Relaxed structures: Fm-3m LiF(100) on P4/nmm LaCuOSe(100)

9 cells of LiF(100) on 2 of LaCuOSe(100), with [01-1] along [010]; the film is strained by +4.0% and −3.9% in the plane and +0.0% along its normal. The learned potential PET-MAD placed the film on the substrate, for up to three pairs of terminations. DFT then relaxed up to 6 Å on each side of the interface, with the rest of the substrate held and the rest of the film rigid, and the same atoms of each slab alone.

The interface (18 Cu, 81 F, 18 La, 81 Li, 18 O and 18 Se atoms), relaxed in r2SCAN+rVV10:
234
Lattice="8.0851 0 0 0 8.7482 0 0 0 48" pbc="T T F"
O 0.002 3.959 6.618
O 4.044 3.959 6.618
Se 2.026 7.376 6.555
Se 6.069 7.376 6.555
La 2.023 2.94 6.797
La 6.065 2.94 6.797
Cu 0.007 8.452 7.147
Cu 4.05 8.452 7.147
La 0.001 5.516 8.485
La 4.043 5.516 8.485
O 2.022 4.322 8.584
O 6.065 4.322 8.584
Cu 2.028 8.581 8.742
Cu 6.071 8.581 8.742
Se 0.005 1.455 8.791
Se 4.048 1.455 8.791
O 0.001 4.395 10.633
O 4.043 4.395 10.633
La 2.022 3.161 10.713
La 6.065 3.161 10.713
Se 2.024 7.193 10.716
Se 6.067 7.193 10.716
Cu 0.005 8.653 10.735
Cu 4.048 8.653 10.735
Cu 2.021 0 12.697
Cu 6.064 0 12.697
Se 0 1.47 12.697
Se 4.043 1.47 12.697
O 2.021 4.374 12.697
O 6.064 4.374 12.697
La 0 5.61 12.697
La 4.043 5.61 12.697
Cu 0 0 14.718
Cu 4.043 0 14.718
La 2.021 3.139 14.718
La 6.064 3.139 14.718
O 0 4.374 14.718
O 4.043 4.374 14.718
Se 2.021 7.278 14.718
Se 6.064 7.278 14.718
Cu 2.021 0 16.739
Cu 6.064 0 16.739
Se 0 1.47 16.739
Se 4.043 1.47 16.739
O 2.021 4.374 16.739
O 6.064 4.374 16.739
La 0 5.61 16.739
La 4.043 5.61 16.739
La 6.064 3.155 18.739
Se 2.022 7.21 18.712
Se 6.064 7.223 18.716
Cu 0.005 8.685 18.736
Cu 4.038 8.684 18.735
La 2.022 3.165 18.762
O 0.006 4.399 18.815
O 4.038 4.399 18.815
Cu 2.022 8.668 20.615
Cu 6.065 8.691 20.611
Se 0.028 1.545 20.678
Se 4.016 1.545 20.677
O 2.022 4.288 20.934
O 6.065 4.303 20.851
La 4.049 5.501 20.968
La 8.08 5.501 20.968
Cu 0.013 8.47 22.191
Cu 4.032 8.471 22.191
La 6.065 2.892 22.661
Se 2.022 7.366 22.749
Se 6.065 7.413 22.747
La 2.022 3.022 22.843
O 4.096 4.052 22.958
O 8.034 4.053 22.959
F 6.071 2.708 25.141
Li 4.598 4.388 25.129
Li 7.542 4.389 25.12
F 0.754 2.738 25.331
F 3.304 2.736 25.336
F 6.07 5.657 25.447
Li 4.736 7.187 25.441
Li 7.406 7.188 25.442
F 0.703 5.731 25.549
Li 2.028 7.191 25.455
Li 4.703 1.268 25.618
Li 7.438 1.268 25.617
F 3.352 5.731 25.55
F 0.67 8.653 25.581
F 3.386 8.652 25.58
F 6.071 8.673 25.626
Li 2.03 1.235 25.689
Li 2.027 4.378 25.721
Li 6.071 5.659 27.397
F 2.028 1.36 27.543
F 4.726 1.39 27.508
F 7.416 1.392 27.507
Li 0.663 2.814 27.535
Li 3.394 2.813 27.535
Li 6.071 2.854 27.528
F 2.028 4.23 27.536
F 4.716 4.221 27.468
F 7.426 4.221 27.469
Li 0.645 5.734 27.5
Li 3.411 5.734 27.5
F 2.028 7.171 27.538
F 4.732 7.158 27.518
F 7.409 7.158 27.518
Li 0.672 8.585 27.53
Li 3.385 8.584 27.53
Li 6.071 8.597 27.526
Li 2.029 1.339 29.505
Li 4.726 1.345 29.501
Li 7.417 1.345 29.501
F 0.678 2.8 29.505
F 3.379 2.8 29.505
F 6.071 2.805 29.499
Li 2.029 4.26 29.509
Li 4.727 4.263 29.489
Li 7.416 4.263 29.489
F 0.678 5.706 29.498
F 3.379 5.706 29.498
F 6.071 5.697 29.489
Li 2.029 7.162 29.497
Li 4.734 7.153 29.489
Li 7.408 7.153 29.489
F 0.675 8.631 29.498
F 3.382 8.63 29.499
F 6.071 8.635 29.494
F 2.029 1.338 31.484
F 4.724 1.338 31.484
F 7.419 1.338 31.484
Li 0.682 2.796 31.484
Li 3.377 2.796 31.484
Li 6.072 2.796 31.484
F 2.029 4.254 31.484
F 4.724 4.254 31.484
F 7.419 4.254 31.484
Li 0.682 5.712 31.484
Li 3.377 5.712 31.484
Li 6.072 5.712 31.484
F 2.029 7.17 31.484
F 4.724 7.17 31.484
F 7.419 7.17 31.484
Li 0.682 8.628 31.484
Li 3.377 8.628 31.484
Li 6.072 8.628 31.484
Li 2.029 1.338 33.468
Li 4.724 1.338 33.468
Li 7.419 1.338 33.468
F 0.682 2.796 33.468
F 3.377 2.796 33.468
F 6.072 2.796 33.468
Li 2.029 4.254 33.468
Li 4.724 4.254 33.468
Li 7.419 4.254 33.468
F 0.682 5.712 33.468
F 3.377 5.712 33.468
F 6.072 5.712 33.468
Li 2.029 7.17 33.468
Li 4.724 7.17 33.468
Li 7.419 7.17 33.468
F 0.682 8.628 33.468
F 3.377 8.628 33.468
F 6.072 8.628 33.468
F 2.029 1.338 35.451
F 4.724 1.338 35.451
F 7.419 1.338 35.451
Li 0.682 2.796 35.451
Li 3.377 2.796 35.451
Li 6.072 2.796 35.451
F 2.029 4.254 35.451
F 4.724 4.254 35.451
F 7.419 4.254 35.451
Li 0.682 5.712 35.451
Li 3.377 5.712 35.451
Li 6.072 5.712 35.451
F 2.029 7.17 35.451
F 4.724 7.17 35.451
F 7.419 7.17 35.451
Li 0.682 8.628 35.451
Li 3.377 8.628 35.451
Li 6.072 8.628 35.451
Li 2.029 1.338 37.434
Li 4.724 1.338 37.434
Li 7.419 1.338 37.434
F 0.682 2.796 37.434
F 3.377 2.796 37.434
F 6.072 2.796 37.434
Li 2.029 4.254 37.434
Li 4.724 4.254 37.434
Li 7.419 4.254 37.434
F 0.682 5.712 37.434
F 3.377 5.712 37.434
F 6.072 5.712 37.434
Li 2.029 7.17 37.434
Li 4.724 7.17 37.434
Li 7.419 7.17 37.434
F 0.682 8.628 37.434
F 3.377 8.628 37.434
F 6.072 8.628 37.434
F 2.032 1.337 39.419
F 4.728 1.337 39.419
F 7.423 1.337 39.419
Li 0.687 2.798 39.428
Li 3.382 2.798 39.428
Li 6.077 2.798 39.428
F 2.032 4.253 39.419
F 4.728 4.253 39.419
F 7.423 4.253 39.419
Li 0.687 5.714 39.428
Li 3.382 5.714 39.428
Li 6.077 5.714 39.428
F 2.032 7.169 39.419
F 4.728 7.169 39.419
F 7.423 7.169 39.419
Li 0.687 8.63 39.428
Li 3.382 8.63 39.428
Li 6.077 8.63 39.428
Li 2.032 1.336 41.359
Li 4.727 1.336 41.359
Li 7.422 1.336 41.359
F 0.686 2.796 41.441
F 3.381 2.796 41.441
F 6.076 2.796 41.441
Li 2.032 4.253 41.359
Li 4.727 4.253 41.359
Li 7.422 4.253 41.359
F 0.686 5.712 41.441
F 3.381 5.712 41.441
F 6.076 5.712 41.441
Li 2.032 7.169 41.359
Li 4.727 7.169 41.359
Li 7.422 7.169 41.359
F 0.686 8.628 41.441
F 3.381 8.628 41.441
F 6.076 8.628 41.441

The strained slab of Fm-3m LiF(100) alone (81 F and 81 Li atoms), relaxed in r2SCAN+rVV10:
162
Lattice="8.0851 0 0 0 8.7482 0 0 0 30.24" pbc="T T F"
Li 2.034 1.34 7.219
Li 4.728 1.339 7.219
Li 7.424 1.339 7.219
F 0.687 2.798 7.16
F 3.382 2.798 7.16
F 6.077 2.798 7.16
Li 2.034 4.256 7.22
Li 4.728 4.254 7.22
Li 7.424 4.254 7.219
F 0.687 5.714 7.16
F 3.382 5.714 7.16
F 6.077 5.714 7.16
Li 2.034 7.171 7.219
Li 4.729 7.171 7.219
Li 7.423 7.171 7.219
F 0.687 8.63 7.16
F 3.382 8.63 7.16
F 6.077 8.63 7.16
F 2.034 1.34 9.168
F 4.729 1.34 9.168
F 7.424 1.34 9.168
Li 0.685 2.797 9.156
Li 3.381 2.797 9.157
Li 6.075 2.799 9.157
F 2.034 4.256 9.168
F 4.729 4.256 9.168
F 7.424 4.256 9.168
Li 0.685 5.714 9.156
Li 3.38 5.714 9.156
Li 6.075 5.714 9.156
F 2.034 7.172 9.168
F 4.729 7.172 9.168
F 7.424 7.172 9.168
Li 0.685 8.63 9.156
Li 3.38 8.63 9.156
Li 6.075 8.63 9.156
Li 2.031 1.34 11.152
Li 4.726 1.34 11.152
Li 7.421 1.34 11.152
F 0.685 2.799 11.152
F 3.38 2.799 11.152
F 6.075 2.799 11.152
Li 2.031 4.256 11.151
Li 4.726 4.256 11.152
Li 7.422 4.256 11.152
F 0.685 5.714 11.152
F 3.38 5.715 11.152
F 6.075 5.715 11.152
Li 2.031 7.172 11.152
Li 4.726 7.172 11.152
Li 7.421 7.172 11.152
F 0.685 8.631 11.152
F 3.38 8.631 11.152
F 6.075 8.631 11.152
F 2.031 1.341 13.138
F 4.726 1.341 13.138
F 7.421 1.341 13.138
Li 0.684 2.799 13.138
Li 3.379 2.799 13.138
Li 6.074 2.799 13.138
F 2.031 4.257 13.138
F 4.726 4.257 13.138
F 7.421 4.257 13.138
Li 0.684 5.715 13.138
Li 3.379 5.715 13.138
Li 6.074 5.715 13.138
F 2.031 7.173 13.138
F 4.726 7.173 13.138
F 7.421 7.173 13.138
Li 0.684 8.631 13.138
Li 3.379 8.631 13.138
Li 6.074 8.631 13.138
Li 2.031 1.341 15.122
Li 4.726 1.341 15.122
Li 7.421 1.341 15.122
F 0.684 2.799 15.122
F 3.379 2.799 15.122
F 6.074 2.799 15.122
Li 2.031 4.257 15.122
Li 4.726 4.257 15.122
Li 7.421 4.257 15.122
F 0.684 5.715 15.122
F 3.379 5.715 15.122
F 6.074 5.715 15.122
Li 2.031 7.173 15.122
Li 4.726 7.173 15.122
Li 7.421 7.173 15.122
F 0.684 8.631 15.122
F 3.379 8.631 15.122
F 6.074 8.631 15.122
F 2.031 1.341 17.105
F 4.726 1.341 17.105
F 7.421 1.341 17.105
Li 0.684 2.799 17.105
Li 3.379 2.799 17.105
Li 6.074 2.799 17.105
F 2.031 4.257 17.105
F 4.726 4.257 17.105
F 7.421 4.257 17.105
Li 0.684 5.715 17.105
Li 3.379 5.715 17.105
Li 6.074 5.715 17.105
F 2.031 7.173 17.105
F 4.726 7.173 17.105
F 7.421 7.173 17.105
Li 0.684 8.631 17.105
Li 3.379 8.631 17.105
Li 6.074 8.631 17.105
Li 2.031 1.341 19.088
Li 4.726 1.341 19.088
Li 7.421 1.341 19.088
F 0.684 2.799 19.088
F 3.379 2.799 19.088
F 6.074 2.799 19.088
Li 2.031 4.257 19.088
Li 4.726 4.257 19.088
Li 7.421 4.257 19.088
F 0.684 5.715 19.088
F 3.379 5.715 19.088
F 6.074 5.715 19.088
Li 2.031 7.173 19.088
Li 4.726 7.173 19.088
Li 7.421 7.173 19.088
F 0.684 8.631 19.088
F 3.379 8.631 19.088
F 6.074 8.631 19.088
F 2.035 1.34 21.073
F 4.73 1.34 21.073
F 7.425 1.34 21.073
Li 0.689 2.801 21.082
Li 3.384 2.801 21.082
Li 6.079 2.801 21.082
F 2.035 4.256 21.073
F 4.73 4.256 21.073
F 7.425 4.256 21.073
Li 0.689 5.717 21.082
Li 3.384 5.717 21.082
Li 6.079 5.717 21.082
F 2.035 7.172 21.073
F 4.73 7.172 21.073
F 7.425 7.172 21.073
Li 0.689 8.633 21.082
Li 3.384 8.633 21.082
Li 6.079 8.633 21.082
Li 2.034 1.339 23.013
Li 4.729 1.339 23.013
Li 7.424 1.339 23.013
Li 2.034 4.255 23.013
Li 4.729 4.255 23.013
Li 7.424 4.255 23.013
Li 2.034 7.172 23.013
Li 4.729 7.172 23.013
Li 7.424 7.172 23.013
F 0.689 2.799 23.095
F 3.384 2.799 23.095
F 6.079 2.799 23.095
F 0.689 5.715 23.095
F 3.384 5.715 23.095
F 6.079 5.715 23.095
F 0.689 8.631 23.095
F 3.384 8.631 23.095
F 6.079 8.631 23.095
